Relaxed structures: Ag(001) on MoN(0001) (δ-MoN structure)

The metal film is strained to fit the substrate, and the learned potential PET-MAD placed it. DFT then relaxed the substrate's upper half and the film's two nearest planes, with the rest of the film rigid.

The substrate's slab alone (48 Mo and 48 N atoms), relaxed in r2SCAN+rVV10:
96
Lattice="5.7234 0 0 -2.8617 14.8699 0 0 0 29.6147" pbc="T T F"
N 1.433 0.835 5.507
N 4.284 0.833 5.5
N 2.853 3.297 5.509
N 1.422 5.79 5.5
N 4.294 5.792 5.507
N -0.009 8.253 5.509
N -1.439 10.746 5.5
N 1.433 10.748 5.507
N 2.853 13.21 5.509
Mo 2.859 0.045 6.61
Mo 1.474 2.451 6.612
Mo 4.248 2.454 6.607
Mo -0.003 5.002 6.61
Mo -1.388 7.408 6.612
Mo 1.387 7.411 6.607
Mo 2.859 9.958 6.61
Mo -1.475 12.368 6.607
Mo 1.474 12.365 6.612
Mo 5.722 0 6.669
Mo 2.86 4.957 6.669
Mo -0.001 9.913 6.669
N 0.003 3.298 7.914
N 2.865 8.255 7.914
N 0.003 13.212 7.914
N 1.44 0.821 8.093
N 4.271 0.84 8.061
N 2.863 3.303 8.106
N 1.409 5.797 8.061
N 4.302 5.777 8.093
N 0.001 8.26 8.106
N 1.44 10.734 8.093
N -1.452 10.754 8.061
N 2.863 13.216 8.106
Mo 1.321 2.517 9.449
Mo 4.182 7.473 9.449
Mo 1.321 12.43 9.449
Mo 5.654 0.058 9.484
Mo 4.413 2.506 9.453
Mo 0.048 4.83 9.457
Mo 2.792 5.015 9.484
Mo 1.551 7.462 9.453
Mo 2.91 9.787 9.457
Mo -0.07 9.971 9.484
Mo -1.311 12.419 9.453
Mo 0.048 14.743 9.457
N 2.862 1.652 10.747
N 0 6.609 10.747
N 2.862 11.566 10.747
N 0 1.651 10.925
N 1.432 4.131 10.925
N 4.292 4.131 10.925
N 2.862 6.608 10.925
N -1.43 9.088 10.925
N 1.43 9.088 10.925
N 0 11.565 10.925
N -1.432 14.044 10.925
N 1.432 14.044 10.925
Mo 2.843 0.135 12.288
Mo 1.479 2.418 12.268
Mo 4.227 2.41 12.273
Mo 2.889 4.944 12.286
Mo -0.018 5.091 12.288
Mo -1.383 7.374 12.268
Mo 1.365 7.367 12.273
Mo 0.027 9.9 12.286
Mo 2.843 10.048 12.288
Mo -1.497 12.323 12.273
Mo 1.479 12.331 12.268
Mo -2.834 14.857 12.286
N 4.307 0.839 13.704
N -0.009 3.325 13.673
N 1.446 5.795 13.704
N 2.853 8.281 13.673
N -1.416 10.752 13.704
N -0.009 13.238 13.673
N 1.425 0.839 13.761
N 4.287 5.796 13.761
N 1.426 10.753 13.761
Mo 1.454 2.534 14.991
Mo -1.408 7.49 14.991
Mo 1.454 12.447 14.991
Mo 2.899 0.019 15.077
Mo 5.704 0.053 15.109
Mo 4.296 2.472 15.075
Mo 0.038 4.976 15.077
Mo 2.842 5.009 15.109
Mo 1.435 7.429 15.075
Mo 2.899 9.933 15.077
Mo -0.019 9.966 15.109
Mo -1.427 12.386 15.075
N 2.855 3.319 16.066
N -0.007 8.276 16.066
N 2.855 13.232 16.066
N 4.298 0.86 16.213
N 1.437 5.816 16.213
N -1.425 10.773 16.213

The strained film alone (40 Ag atoms), relaxed in r2SCAN+rVV10:
40
Lattice="5.7234 0 0 -2.8617 14.8699 0 0 0 29.6147" pbc="T T F"
Ag -0.05 0.436 18.464
Ag 2.811 0.436 18.464
Ag -0.05 3.41 18.464
Ag 2.811 3.41 18.464
Ag -0.05 6.384 18.464
Ag 2.811 6.384 18.464
Ag -0.05 9.358 18.464
Ag 2.811 9.358 18.464
Ag -0.05 12.332 18.464
Ag 2.811 12.332 18.464
Ag 1.381 1.923 20.431
Ag 4.243 1.923 20.431
Ag 1.381 4.897 20.431
Ag 4.243 4.897 20.431
Ag -1.481 7.871 20.431
Ag 1.381 7.871 20.431
Ag -1.481 10.845 20.431
Ag 1.381 10.845 20.431
Ag -1.481 13.819 20.431
Ag 1.381 13.819 20.431
Ag -0.046 0.439 22.439
Ag 2.815 0.439 22.439
Ag -0.046 3.413 22.439
Ag 2.815 3.413 22.439
Ag -0.046 6.387 22.439
Ag 2.815 6.387 22.439
Ag -0.046 9.361 22.439
Ag 2.815 9.361 22.439
Ag -0.046 12.335 22.439
Ag 2.815 12.335 22.439
Ag 1.384 1.926 24.477
Ag 4.246 1.926 24.477
Ag 1.384 4.9 24.477
Ag 4.246 4.9 24.477
Ag -1.477 7.874 24.477
Ag 1.384 7.874 24.477
Ag -1.477 10.848 24.477
Ag 1.384 10.848 24.477
Ag -1.477 13.822 24.477
Ag 1.384 13.822 24.477
